Relaxed structures from a DFT study of the Al-terminated θ-CuAl2(110) / 7 atomic planes of Ta-terminated rock-salt TaN(111) / Al-terminated θ-CuAl2(110) junction

They can include metastable forms and reference structures, such as a clean host or a free molecule. Learned potentials proposed many of the starting structures, and made any amorphous part.

The stack (Al64Cu38N21Ta28), relaxed in r2SCAN under constraints:
151
Lattice="8.3129 0 0 -4.0687 7.2488 0 0 0 46" pbc="T T F"
Al 7.755 0.86 6.5
Al 3.628 3.276 6.5
Al -0.499 5.692 6.5
Cu 3.599 0.86 7.284
Cu 1.535 2.068 7.284
Cu -0.528 3.276 7.284
Cu 5.721 4.484 7.284
Cu 3.657 5.692 7.284
Cu 1.594 6.9 7.284
Al 5.692 2.068 8.069
Al 1.565 4.484 8.069
Al -2.563 6.9 8.069
Al 0.122 2.02 9.419
Al 2.949 2.115 9.419
Al 4.308 4.436 9.419
Al -1.179 4.532 9.419
Al 0.18 6.853 9.419
Al 3.007 6.948 9.419
Al 5.692 2.068 10.769
Al 1.565 4.484 10.769
Al -2.563 6.9 10.769
Cu 1.511 2.042 11.521
Cu 3.664 5.719 11.524
Cu 1.615 6.934 11.542
Cu 3.593 0.864 11.577
Cu -0.542 3.238 11.553
Cu 5.72 4.486 11.566
Al 3.599 3.294 12.147
Al -0.479 5.684 12.148
Al 7.776 0.833 12.393
Al 0.881 3.364 13.645
Al 4.937 0.776 13.738
Al 2.137 0.87 13.74
Al 6.332 3.261 13.683
Al 2.277 5.665 13.693
Al 5.04 5.756 13.717
Al 3.565 3.273 14.706
Al -0.577 5.89 14.82
Al 7.729 0.899 15.033
Cu -0.545 3.619 15.632
Cu 3.679 5.542 15.846
Cu 5.571 1.985 15.85
Cu 1.488 2.134 15.883
Al 3.427 0.795 16.673
Al 5.738 4.3 16.791
Al 1.541 4.465 16.843
Cu 3.581 3.19 17.021
Al -3.194 7.119 17.129
Al 2.172 7.112 17.118
Cu -0.546 5.668 17.216
Cu -0.643 2.011 17.35
Ta 4.987 1.858 18.835
Ta 1.866 2.617 18.973
Ta 4.138 4.822 19.04
Ta -1.075 3.835 19.251
Ta 7.764 0.562 19.441
Ta 1.202 5.783 19.364
Ta -1.575 6.786 19.369
N 4.341 0.376 20.092
N 3.607 2.97 20.342
N 1.355 1.029 20.399
N 0.68 3.797 20.434
N -2.447 5.151 20.398
N 6.58 1.925 20.459
N 3.075 6.099 20.5
Ta 5.445 3.338 21.424
Ta 2.39 4.365 21.482
Ta -0.534 5.346 21.649
Ta 5.745 0.05 21.689
Ta 3.081 1.057 21.707
Ta -3.475 6.568 21.694
Ta 0.091 2.099 21.797
N 4.932 1.694 22.821
N 1.925 2.669 22.804
N -1.2 3.682 22.858
N 4.208 4.627 22.923
N 7.554 0.312 23.024
N 1.304 5.572 22.988
N -1.821 6.586 23.042
Ta 0.013 7.155 24.049
Ta 1.092 0.949 24.138
Ta 6.741 1.956 24.157
Ta 3.579 2.687 24.152
Ta 0.638 3.908 24.197
Ta -2.286 4.89 24.363
Ta 2.972 5.917 24.421
N 5.342 3.155 25.345
N 5.906 0.081 25.386
N 2.818 0.977 25.447
N 2.551 4.103 25.448
N -0.576 5.458 25.411
N -3.504 6.284 25.503
N -0.169 1.63 25.754
Ta 4.722 1.444 26.405
Ta 1.679 2.469 26.477
Ta -1.098 3.471 26.481
Ta 1.179 5.42 26.594
Ta 4.279 4.433 26.806
Ta -1.763 6.637 26.873
Ta 7.499 0.148 27.01
Cu 0.747 7.244 28.495
Cu 0.65 3.587 28.629
Al 3.298 2.135 28.717
Al 6.245 2.143 28.727
Cu 4.836 6.065 28.825
Al -1.437 4.789 29.003
Al 2.678 4.955 29.055
Al 0.746 1.21 29.172
Cu 6.915 0.02 29.995
Cu 4.738 3.713 29.999
Cu -1.385 7.12 29.962
Cu 0.649 5.636 30.213
Al 4.757 1.107 30.812
Al 0.683 3.364 31.025
Al 4.852 5.981 31.139
Al 2.036 1.136 32.105
Al 7.549 1.23 32.107
Al 3.377 3.499 32.128
Al 6.139 3.59 32.153
Al -0.777 5.891 32.2
Al 2.085 5.995 32.163
Al 4.709 1.172 33.452
Al 0.581 3.57 33.697
Al 4.816 5.96 33.698
Cu 0.578 1.141 34.268
Cu 6.801 2.321 34.303
Cu 4.752 3.535 34.321
Cu 2.695 4.769 34.279
Cu 0.645 6.016 34.292
Cu -1.409 7.213 34.324
Al 2.666 2.354 35.076
Al -1.462 4.771 35.076
Al 2.724 7.187 35.076
Al 5.409 2.307 36.426
Al -0.077 2.402 36.426
Al 1.282 4.723 36.426
Al 4.108 4.818 36.426
Al -2.846 7.139 36.426
Al -0.019 7.234 36.426
Al 2.666 2.354 37.776
Al -1.462 4.771 37.776
Al 2.724 7.187 37.776
Cu 0.573 1.146 38.561
Cu 6.822 2.354 38.561
Cu 4.759 3.562 38.561
Cu 2.695 4.771 38.561
Cu 0.631 5.979 38.561
Cu -1.432 7.187 38.561
Al 4.729 1.146 39.345
Al 0.602 3.562 39.345
Al 4.788 5.979 39.345

The stack (Al64Cu38N21Ta28), relaxed in r2SCAN under constraints:
151
Lattice="8.3129 0 0 -4.0687 7.2488 0 0 0 46" pbc="T T F"
Al 7.224 1.74 6.5
Al 3.096 4.156 6.5
Al -1.031 6.572 6.5
Cu 5.131 0.532 7.284
Cu 3.067 1.74 7.284
Cu 1.003 2.948 7.284
Cu -1.06 4.156 7.284
Cu 5.189 5.364 7.284
Cu 3.126 6.572 7.284
Al 0.974 0.532 8.069
Al 5.16 2.948 8.069
Al 1.033 5.364 8.069
Al 3.717 0.484 9.419
Al 6.544 0.579 9.419
Al -0.41 2.9 9.419
Al 2.417 2.995 9.419
Al 3.776 5.317 9.419
Al -1.71 5.412 9.419
Al 0.974 0.532 10.769
Al 5.16 2.948 10.769
Al 1.033 5.364 10.769
Cu 1.027 2.974 11.521
Cu 5.168 5.331 11.542
Cu 3.119 6.545 11.524
Cu 5.131 0.53 11.566
Cu 3.081 1.778 11.553
Cu -1.055 4.151 11.577
Al 7.253 1.721 12.147
Al -1.051 6.58 12.147
Al 3.076 4.182 12.393
Al 1.658 1.652 13.645
Al 4.52 1.755 13.683
Al 0.402 4.146 13.74
Al 5.915 4.239 13.738
Al 1.743 6.508 13.717
Al 4.506 6.599 13.693
Al 7.287 1.742 14.706
Al -0.954 6.374 14.82
Al 3.123 4.116 15.033
Cu 3.084 1.396 15.632
Cu 3.104 6.722 15.846
Cu 1.051 2.881 15.883
Cu 5.281 3.03 15.85
Al -0.888 4.22 16.673
Al 0.999 0.55 16.843
Al 5.114 0.716 16.791
Cu 7.271 1.826 17.02
Al 1.665 5.145 17.128
Al 4.612 5.152 17.118
Cu -0.983 6.597 17.216
Cu 3.182 3.004 17.35
Ta 5.865 3.158 18.835
Ta 6.715 0.194 19.039
Ta 0.673 2.398 18.973
Ta 3.615 1.18 19.251
Ta 3.089 4.453 19.441
Ta 0.046 5.478 19.368
Ta -2.732 6.481 19.364
N -1.802 4.639 20.092
N -1.068 2.045 20.342
N 1.859 1.219 20.434
N 1.184 3.987 20.398
N 0.918 7.113 20.398
N 4.273 3.091 20.459
N 3.708 6.165 20.5
Ta 5.407 1.677 21.424
Ta 0.149 0.65 21.482
Ta -0.996 6.918 21.648
Ta -0.541 3.958 21.707
Ta 5.107 4.965 21.689
Ta 1.946 5.696 21.694
Ta 2.449 2.916 21.796
N 0.614 2.346 22.803
N 5.92 3.321 22.821
N 6.644 0.388 22.923
N 3.74 1.333 22.857
N 3.298 4.703 23.024
N 0.292 5.678 23.042
N -2.834 6.692 22.988
Ta -1.543 5.109 24.049
Ta 1.447 4.067 24.138
Ta 1.902 1.107 24.197
Ta -1.04 2.328 24.152
Ta 4.111 3.059 24.156
Ta 4.826 0.125 24.363
Ta 3.811 6.347 24.421
N 5.51 1.86 25.345
N -0.012 0.912 25.447
N -0.279 4.038 25.447
N 4.946 4.934 25.386
N -0.953 6.806 25.411
N 1.974 5.98 25.503
N 2.708 3.386 25.753
Ta 6.13 3.572 26.404
Ta 3.637 1.544 26.481
Ta 0.86 2.546 26.477
Ta -2.709 6.844 26.594
Ta 6.573 0.582 26.806
Ta 0.233 5.627 26.872
Ta 3.354 4.867 27.01
Cu -2.276 5.02 28.495
Cu 1.889 1.428 28.629
Al -0.759 2.88 28.717
Al 4.607 2.872 28.727
Cu 1.948 6.199 28.825
Al 3.976 0.226 29.003
Al 8.174 0.06 29.055
Al 1.793 3.805 29.172
Cu 6.114 1.302 29.999
Cu 3.937 4.995 29.995
Cu -0.145 5.144 29.962
Cu -2.179 6.628 30.213
Al 6.095 3.908 30.812
Al 1.856 1.651 31.025
Al 1.931 6.283 31.139
Al -0.838 1.516 32.127
Al 3.303 3.784 32.106
Al 0.503 3.879 32.104
Al 4.713 1.425 32.153
Al 4.698 6.268 32.162
Al -0.752 6.373 32.2
Al 6.144 3.842 33.452
Al 1.959 1.444 33.697
Al 1.967 6.303 33.698
Cu 8.157 0.246 34.279
Cu 6.101 1.479 34.321
Cu 4.051 2.694 34.303
Cu 1.961 3.873 34.268
Cu -0.12 5.05 34.324
Cu -2.174 6.247 34.292
Al 4.001 0.244 35.076
Al -0.126 2.66 35.076
Al 4.06 5.076 35.076
Al 6.744 0.196 36.426
Al 1.258 0.291 36.426
Al 2.617 2.612 36.426
Al 5.444 2.708 36.426
Al -1.51 5.029 36.426
Al 1.317 5.124 36.426
Al 4.001 0.244 37.776
Al -0.126 2.66 37.776
Al 4.06 5.076 37.776
Cu 8.158 0.244 38.56
Cu 6.094 1.452 38.56
Cu 4.031 2.66 38.56
Cu 1.967 3.868 38.56
Cu -0.097 5.076 38.56
Cu -2.16 6.284 38.56
Al 1.938 1.452 39.345
Al 6.123 3.868 39.345
Al 1.996 6.284 39.345

The stack (Al64Cu38N21Ta28), relaxed in r2SCAN under constraints:
151
Lattice="8.3129 0 0 -4.0687 7.2488 0 0 0 46" pbc="T T F"
Al 7.755 0.86 6.5
Al 3.628 3.276 6.5
Al -0.499 5.692 6.5
Cu 3.599 0.86 7.284
Cu 1.535 2.068 7.284
Cu -0.528 3.276 7.284
Cu 5.721 4.484 7.284
Cu 3.657 5.692 7.284
Cu 1.594 6.9 7.284
Al 5.692 2.068 8.069
Al 1.565 4.484 8.069
Al -2.563 6.9 8.069
Al 0.122 2.02 9.419
Al 2.949 2.115 9.419
Al 4.308 4.436 9.419
Al -1.179 4.532 9.419
Al 0.18 6.853 9.419
Al 3.007 6.948 9.419
Al 5.692 2.068 10.769
Al 1.565 4.484 10.769
Al -2.563 6.9 10.769
Cu 1.512 2.042 11.521
Cu 3.664 5.719 11.526
Cu 1.616 6.934 11.544
Cu 3.595 0.864 11.577
Cu -0.543 3.237 11.555
Cu 5.72 4.484 11.567
Al -0.479 5.683 12.146
Al 3.598 3.294 12.15
Al 7.777 0.833 12.396
Al 0.884 3.367 13.643
Al 4.944 0.781 13.739
Al 2.143 0.873 13.738
Al 6.339 3.269 13.689
Al 2.284 5.67 13.698
Al 5.045 5.759 13.716
Al 3.573 3.274 14.707
Al -0.571 5.893 14.815
Al 7.742 0.898 15.034
Cu -0.537 3.624 15.637
Cu 3.689 5.538 15.85
Cu 5.585 1.988 15.854
Cu 1.496 2.136 15.879
Al 3.444 0.8 16.663
Al 5.748 4.303 16.799
Al 1.547 4.465 16.856
Cu 3.584 3.19 17.02
Al -3.183 7.121 17.134
Al 2.205 7.114 17.131
Cu -0.533 5.675 17.21
Cu -0.626 2.01 17.351
Ta 5.023 1.895 18.818
Ta 1.882 2.649 19.003
Ta 4.137 4.845 19.027
Ta -1.049 3.83 19.241
Ta 1.21 5.799 19.366
Ta -1.55 6.792 19.36
Ta 7.796 0.58 19.458
N 4.361 0.411 20.064
N 3.64 2.997 20.33
N 1.367 1.027 20.418
N -2.448 5.2 20.376
N 6.606 1.94 20.467
N 0.702 3.831 20.458
N 3.109 6.138 20.516
Ta 5.495 3.388 21.413
Ta 2.448 4.396 21.486
Ta 5.735 0.075 21.668
Ta 3.102 1.08 21.682
Ta -0.507 5.4 21.666
Ta 0.092 2.157 21.833
Ta -3.429 6.59 21.786
N 4.916 1.736 22.793
N 1.963 2.677 22.828
N -1.207 3.709 22.849
N 4.223 4.681 22.896
N 7.543 0.379 23.001
N 1.289 5.603 23.004
N -1.683 6.601 23.031
Ta 1.176 0.901 24.076
Ta 6.646 1.926 24.137
Ta 0.077 7.243 24.132
Ta 3.607 2.697 24.218
Ta 0.615 3.834 24.23
Ta -2.363 4.948 24.322
Ta 3.025 5.95 24.362
N -0.502 5.447 25.31
N 5.88 0.283 25.416
N 5.323 3.093 25.41
N 0.128 2.066 25.518
N 2.366 4.026 25.451
N -3.352 6.492 25.456
N 2.885 1.146 25.552
Ta -1.152 3.612 26.403
Ta 4.176 4.602 26.488
Ta 1.291 5.633 26.516
Ta 7.657 0.38 26.647
Ta 4.73 1.555 26.846
Ta -1.625 6.625 26.828
Ta 1.699 2.5 26.936
Cu -1.046 2.234 28.529
Cu 3.152 5.829 28.628
Al 0.357 4.37 28.729
Al 5.769 4.383 28.73
Cu 3.042 1.07 28.817
Al 1.013 6.996 28.998
Al 0.888 0.002 29.06
Al 3.226 3.453 29.113
Cu 5.139 2.097 29.967
Cu 1.075 2.3 29.999
Cu -1.138 5.976 29.999
Cu 7.16 0.597 30.222
Al -1.115 3.341 30.821
Al 3.108 5.573 31.026
Al 3.067 0.986 31.135
Al 0.31 0.976 32.146
Al 4.508 3.368 32.114
Al 1.706 3.451 32.135
Al -2.47 5.734 32.133
Al 0.29 5.819 32.132
Al 5.758 0.874 32.213
Al -1.111 3.414 33.45
Al 3.072 0.952 33.699
Al 3.083 5.809 33.696
Cu 7.21 1.009 34.293
Cu 5.156 2.205 34.331
Cu 3.073 3.382 34.28
Cu 0.982 4.564 34.306
Cu -1.065 5.777 34.322
Cu -3.12 7.013 34.277
Al 0.978 2.178 35.081
Al 5.164 4.594 35.081
Al 1.037 7.01 35.081
Al 3.721 2.13 36.431
Al 6.548 2.225 36.431
Al -0.406 4.547 36.431
Al 2.421 4.642 36.431
Al 3.78 6.963 36.431
Al -1.707 7.058 36.431
Al 0.978 2.178 37.78
Al 5.164 4.594 37.78
Al 1.037 7.01 37.78
Cu 7.198 0.97 38.565
Cu 5.134 2.178 38.565
Cu 3.071 3.386 38.565
Cu 1.007 4.594 38.565
Cu -1.056 5.802 38.565
Cu -3.12 7.01 38.565
Al 3.042 0.97 39.349
Al -1.086 3.386 39.349
Al 3.1 5.802 39.349

The stack (Al62Cu37N21Ta28), relaxed in r2SCAN under constraints:
148
Lattice="8.3129 0 0 -4.0687 7.2488 0 0 0 46" pbc="T T F"
Al 7.224 1.74 6.5
Al 3.096 4.156 6.5
Al -1.031 6.572 6.5
Cu 5.131 0.532 7.284
Cu 3.067 1.74 7.284
Cu 1.003 2.948 7.284
Cu -1.06 4.156 7.284
Cu 5.189 5.364 7.284
Cu 3.126 6.572 7.284
Al 0.974 0.532 8.069
Al 5.16 2.948 8.069
Al 1.033 5.364 8.069
Al 3.717 0.484 9.419
Al 6.544 0.579 9.419
Al -0.41 2.9 9.419
Al 2.417 2.995 9.419
Al 3.776 5.317 9.419
Al -1.71 5.412 9.419
Al 0.974 0.532 10.769
Al 5.16 2.948 10.769
Al 1.033 5.364 10.769
Cu 5.141 0.534 11.537
Cu 3.063 1.738 11.52
Cu 0.991 2.928 11.496
Cu -1.06 4.163 11.587
Cu 3.133 6.576 11.568
Cu 5.19 5.378 11.651
Al 7.216 1.741 12.226
Al 3.077 4.155 12.158
Al -1.011 6.582 12.222
Al 1.655 1.709 13.647
Al 4.473 1.921 13.613
Al 0.246 4.123 13.67
Al 1.716 6.603 13.713
Al 5.951 4.056 13.774
Al 4.551 6.326 13.877
Al 2.581 4.173 14.728
Al 7.543 1.361 14.808
Al -0.831 7.065 14.806
Cu 3.169 2.037 15.921
Cu 0.84 2.895 15.912
Cu 1.113 0.332 15.992
Cu 3.135 6.314 16.057
Al 5.353 0.879 16.168
Al 4.588 4.091 16.16
Al 0.747 5.393 16.226
Cu -1.762 5.482 16.243
Cu -1.534 3.079 16.266
Ta 2.828 0.423 18.078
Ta -0.124 1.464 18.087
Ta 2.324 3.588 18.052
Ta 5.181 2.508 18.334
Ta 4.689 5.756 18.29
Ta -0.597 4.547 18.425
Ta 1.74 6.671 18.458
N 3.379 2.208 19.435
N 5.792 4.282 19.429
N 2.977 5.127 19.444
N 1.191 0.223 19.512
N 6.556 1.359 19.536
N 0.61 3.121 19.466
N -0.208 6.355 19.492
Ta 3.536 7.012 20.518
Ta 4.678 0.779 20.566
Ta 1.158 4.985 20.629
Ta 1.782 1.962 20.827
Ta -1.235 3.067 20.789
Ta 4.127 3.889 20.789
Ta -1.82 5.842 20.841
N -0.082 1.446 21.844
N 2.928 0.386 21.902
N 5.174 2.462 21.953
N 4.576 5.741 21.985
N 1.794 6.763 21.981
N 2.355 3.817 22.079
N -0.372 4.715 22.111
Ta -2.331 4.294 23.063
Ta 1.099 0.16 23.225
Ta 6.536 1.389 23.167
Ta 3.295 2.145 23.206
Ta 0.633 3.095 23.228
Ta -0.075 6.443 23.397
Ta 2.991 5.431 23.485
N 4.72 0.926 24.369
N 4.151 4.003 24.406
N -1.108 3.1 24.488
N -1.745 5.882 24.513
N 3.422 7.225 24.527
N 1.177 5.092 24.596
N 1.916 2.469 24.827
Ta 2.827 0.619 25.542
Ta 0.067 1.599 25.545
Ta 5.337 2.637 25.454
Ta 4.802 5.904 25.67
Ta -0.559 4.679 25.936
Ta 1.686 6.922 25.902
Ta 2.554 3.948 26.082
Cu 5.22 4.072 27.548
Cu 1.097 0.479 27.692
Al 3.833 1.926 27.767
Al 6.743 1.946 27.766
Cu 1.144 5.248 27.899
Al 3.303 6.368 28.122
Al -0.886 6.533 28.06
Al 0.994 2.855 28.231
Cu -0.95 4.196 29.023
Cu 5.318 0.354 29.06
Cu 3.136 4.045 29.06
Cu -2.975 5.681 29.268
Al 5.298 2.965 29.876
Al 1.037 0.704 30.086
Al 1.125 5.34 30.21
Al 3.906 0.483 31.205
Al 6.669 0.57 31.193
Al 2.493 2.839 31.17
Al -0.305 2.934 31.166
Al 3.897 5.324 31.217
Al -1.559 5.427 31.265
Al 5.329 2.89 32.515
Al 1.142 0.49 32.756
Al 1.15 5.348 32.764
Cu 1.147 2.918 33.33
Cu 3.273 6.54 33.338
Cu 5.286 0.526 33.383
Cu 3.237 1.739 33.362
Cu -0.935 4.097 33.387
Cu 5.324 5.293 33.352
Al -0.942 1.707 34.138
Al 3.244 4.123 34.138
Al -0.883 6.54 34.138
Al 1.802 1.66 35.488
Al 4.628 1.755 35.488
Al 5.987 4.076 35.488
Al 0.501 4.171 35.488
Al 1.86 6.492 35.488
Al -3.626 6.587 35.488
Al -0.942 1.707 36.838
Al 3.244 4.123 36.838
Al -0.883 6.54 36.838
Cu 5.279 0.499 37.623
Cu 3.215 1.707 37.623
Cu 1.151 2.915 37.623
Cu -0.912 4.123 37.623
Cu -2.976 5.332 37.623
Cu 3.273 6.54 37.623
Al 1.122 0.499 38.407
Al 5.308 2.915 38.407
Al 1.181 5.332 38.407

The stack (Al60Cu36N21Ta28), relaxed in r2SCAN under constraints:
145
Lattice="8.3129 0 0 -4.0687 7.2488 0 0 0 46" pbc="T T F"
Al 7.566 1.001 6.5
Al 3.439 3.417 6.5
Al -0.689 5.834 6.5
Cu 3.409 1.001 7.284
Cu 1.346 2.209 7.284
Cu -0.718 3.417 7.284
Cu 5.531 4.625 7.284
Cu 3.468 5.834 7.284
Cu 1.404 7.042 7.284
Al 5.502 2.209 8.069
Al 1.375 4.625 8.069
Al -2.752 7.042 8.069
Al -0.068 2.162 9.419
Al 2.759 2.257 9.419
Al 4.118 4.578 9.419
Al -1.368 4.673 9.419
Al -0.009 6.994 9.419
Al 2.818 7.089 9.419
Al 5.502 2.209 10.769
Al 1.375 4.625 10.769
Al -2.752 7.042 10.769
Cu 1.349 2.18 11.511
Cu -0.732 3.399 11.495
Cu 5.531 4.612 11.538
Cu 3.481 5.862 11.527
Cu 1.41 7.064 11.546
Cu 3.419 0.99 11.575
Al 3.405 3.431 12.262
Al 7.578 1.032 12.397
Al -0.647 5.786 12.401
Al 0.651 3.442 13.531
Al 1.988 5.751 13.558
Al 4.951 5.863 13.559
Al 4.78 1.002 13.7
Al 1.97 1.061 13.682
Al 6.252 3.376 13.665
Al -0.289 5.367 15.398
Al -0.477 1.732 15.512
Al 2.254 3.133 15.68
Cu -2.605 4.641 15.72
Al 3.387 5.524 15.707
Cu -2.976 7.081 15.673
Cu 3.31 0.795 15.777
Cu 5.318 2.308 15.772
Cu 1.571 7.082 15.759
Ta 1.298 5.07 17.733
Ta -1.227 3.139 17.825
Ta 4.104 4.009 17.83
Ta -1.697 6.064 17.836
Ta 1.608 1.67 17.866
Ta 3.627 7.14 17.854
Ta 4.715 0.94 17.981
N 3.042 0.431 19.131
N -0.235 1.6 19.139
N 5.411 2.64 19.113
N -0.409 4.865 19.118
N 4.711 5.758 19.091
N 1.83 6.844 19.099
N 2.461 4.13 19.239
Ta 3.401 2.381 20.024
Ta 0.678 3.285 20.043
Ta 1.219 0.304 20.22
Ta -2.302 4.404 20.198
Ta 2.947 5.668 20.53
Ta 6.509 1.184 20.557
Ta 0.259 6.527 20.596
N 4.501 1.272 21.381
N -1.051 3.059 21.429
N 4.196 4.094 21.493
N 1.783 2.017 21.553
N 1.168 4.893 21.604
N -1.683 6.122 21.558
N 3.944 7.164 21.741
Ta 5.364 2.688 22.731
Ta 3.214 0.474 22.911
Ta -0.092 1.673 22.851
Ta 2.482 3.771 22.881
Ta -0.658 4.597 22.89
Ta 5.057 5.62 22.995
Ta 2.08 6.863 22.984
N 3.507 2.282 24.068
N 0.691 3.265 24.072
N 3.26 5.483 24.136
N 0.165 6.388 24.112
N 1.379 0.27 24.154
N 7.019 0.965 24.441
N -1.985 4.835 24.553
Ta 4.947 1.033 25.133
Ta 1.396 5.041 25.107
Ta -1.127 2.975 25.196
Ta 4.456 3.934 25.162
Ta 1.858 2.021 25.519
Ta -1.325 6.339 25.787
Ta 3.781 6.881 25.781
Cu 5.599 2.67 27.305
Cu 0.087 4.316 27.339
Al 2.751 4.295 27.289
Al 1.367 6.7 27.375
Cu 1.369 0.299 27.599
Al 3.55 1.4 27.685
Al -0.492 1.76 27.708
Al -2.807 5.082 27.822
Cu -0.747 6.321 28.745
Cu 3.512 6.438 28.708
Cu 1.6 2.63 28.765
Cu 4.03 3.534 29.162
Al 6.034 2.334 29.642
Al 1.37 5.064 29.559
Al 1.359 0.294 29.903
Al 4.183 0.332 30.791
Al -1.423 4.96 30.761
Al 0.063 2.655 30.896
Al 4.118 5.179 30.942
Al 6.95 0.263 30.954
Al 2.736 2.76 31.035
Al 1.38 5.123 32.212
Al 5.496 2.715 32.348
Al 1.283 0.321 32.46
Cu 5.462 0.269 33.03
Cu 3.416 1.488 33.023
Cu -0.71 3.948 33.019
Cu -2.77 5.131 32.996
Cu 1.338 2.74 33.107
Cu 3.449 6.32 33.1
Al -0.754 1.51 33.823
Al 3.432 3.926 33.823
Al -0.696 6.342 33.823
Al 1.989 1.462 35.173
Al 4.816 1.557 35.173
Al -2.138 3.879 35.173
Al 0.688 3.974 35.173
Al 2.048 6.295 35.173
Al -3.439 6.39 35.173
Al -0.754 1.51 36.523
Al 3.432 3.926 36.523
Al -0.696 6.342 36.523
Cu 5.466 0.302 37.307
Cu 3.402 1.51 37.307
Cu 1.339 2.718 37.307
Cu -0.725 3.926 37.307
Cu -2.788 5.134 37.307
Cu 3.461 6.342 37.307
Al 1.31 0.302 38.092
Al 5.495 2.718 38.092
Al 1.368 5.134 38.092

One of the parted halves (Al32Cu19N21Ta28), relaxed in r2SCAN with the first 21 atoms held:
100
Lattice="8.3129 0 0 -4.0687 7.2488 0 0 0 46" pbc="T T F"
Al 7.755 0.86 6.5
Al 3.628 3.276 6.5
Al -0.499 5.692 6.5
Cu 3.599 0.86 7.284
Cu 1.535 2.068 7.284
Cu -0.528 3.276 7.284
Cu 5.721 4.484 7.284
Cu 3.657 5.692 7.284
Cu 1.594 6.9 7.284
Al 5.692 2.068 8.069
Al 1.565 4.484 8.069
Al -2.563 6.9 8.069
Al 0.122 2.02 9.419
Al 2.949 2.115 9.419
Al 4.308 4.436 9.419
Al -1.179 4.532 9.419
Al 0.18 6.853 9.419
Al 3.007 6.948 9.419
Al 5.692 2.068 10.769
Al 1.565 4.484 10.769
Al -2.563 6.9 10.769
Cu 1.511 2.043 11.52
Cu 3.664 5.721 11.524
Cu 1.615 6.936 11.546
Cu 3.594 0.866 11.58
Cu -0.543 3.24 11.554
Cu 5.72 4.486 11.569
Al 3.597 3.295 12.148
Al -0.476 5.685 12.149
Al 7.774 0.837 12.391
Al 0.88 3.374 13.643
Al 4.934 0.775 13.749
Al 2.136 0.882 13.74
Al 6.334 3.269 13.689
Al 2.277 5.671 13.692
Al 5.036 5.765 13.714
Al 3.562 3.285 14.706
Al -0.616 5.899 14.82
Al 7.733 0.913 15.031
Cu -0.542 3.631 15.637
Cu 3.678 5.55 15.845
Cu 5.576 2 15.853
Cu 1.493 2.149 15.881
Al 3.44 0.811 16.663
Al 5.741 4.317 16.788
Al 1.538 4.483 16.843
Cu 3.58 3.21 17.022
Al -3.187 7.12 17.124
Al 2.194 7.127 17.125
Cu -0.544 5.684 17.216
Cu -0.621 2.015 17.35
Ta 5.005 1.9 18.818
Ta 1.893 2.697 19.009
Ta 4.152 4.849 19.049
Ta -1.063 3.836 19.243
Ta 7.786 0.584 19.45
Ta 1.203 5.812 19.363
Ta -1.571 6.799 19.37
N 4.34 0.432 20.071
N 3.644 3.015 20.345
N 1.38 1.071 20.37
N -2.429 5.169 20.429
N 6.604 1.95 20.466
N 0.677 3.846 20.453
N 3.12 6.121 20.528
Ta 5.48 3.364 21.443
Ta 2.414 4.382 21.494
Ta 5.745 0.091 21.644
Ta -0.49 5.411 21.648
Ta 3.056 1.03 21.686
Ta -3.411 6.639 21.741
Ta 0.133 2.13 21.787
N -1.163 3.654 22.83
N 7.51 0.471 22.937
N 4.817 1.667 22.858
N 2.009 2.677 22.869
N 4.226 4.729 22.885
N 1.296 5.568 22.953
N -1.674 6.638 23.059
Ta 1.07 0.961 24.204
Ta 0.206 7.111 24.243
Ta 6.555 1.934 24.255
Ta 3.753 2.977 24.268
Ta 0.578 3.802 24.251
Ta -2.339 4.843 24.315
Ta 2.977 6.095 24.288
N 2.909 1.177 25.283
N 2.408 4.262 25.348
N -0.531 5.382 25.301
N -3.448 6.378 25.317
N 6.108 0.368 25.668
N 5.591 3.157 25.878
Ta 4.542 1.483 26.531
Ta 4.21 4.635 26.543
Ta 1.296 5.724 26.462
Ta 1.768 2.558 26.564
Ta -1.669 6.655 26.573
Ta 7.93 0.459 26.667
Ta -0.944 3.72 26.675
N 0.004 2.203 27.547

One of the parted halves (Al30Cu18), relaxed in r2SCAN with the first 21 atoms held:
48
Lattice="8.3129 0 0 -4.0687 7.2488 0 0 0 46" pbc="T T F"
Al 2.666 2.354 35.076
Al -1.462 4.771 35.076
Al 2.724 7.187 35.076
Al 5.409 2.307 36.426
Al -0.077 2.402 36.426
Al 1.282 4.723 36.426
Al 4.108 4.818 36.426
Al -2.846 7.139 36.426
Al -0.019 7.234 36.426
Al 2.666 2.354 37.776
Al -1.462 4.771 37.776
Al 2.724 7.187 37.776
Cu 0.573 1.146 38.561
Cu 6.822 2.354 38.561
Cu 4.759 3.562 38.561
Cu 2.695 4.771 38.561
Cu 0.631 5.979 38.561
Cu -1.432 7.187 38.561
Al 4.729 1.146 39.345
Al 0.602 3.562 39.345
Al 4.788 5.979 39.345
Al 2.664 2.353 29.583
Al -1.463 4.769 29.579
Al 2.724 7.185 29.582
Cu 0.572 1.144 30.084
Cu 6.821 2.353 30.083
Cu 4.758 3.561 30.083
Cu 2.694 4.769 30.084
Cu 0.63 5.977 30.083
Cu -1.433 7.185 30.084
Al 4.729 1.145 30.795
Al 0.6 3.561 30.796
Al 4.788 5.976 30.796
Al 7.483 1.117 32.208
Al 1.975 1.174 32.207
Al 3.356 3.534 32.208
Al 6.16 3.59 32.207
Al -0.771 5.95 32.207
Al 2.033 6.006 32.207
Al 4.729 1.146 33.531
Al 0.601 3.562 33.532
Al 4.788 5.978 33.532
Cu 0.573 1.146 34.316
Cu 6.822 2.354 34.316
Cu 4.758 3.562 34.316
Cu 2.695 4.77 34.316
Cu 0.631 5.979 34.316
Cu -1.432 7.187 34.316
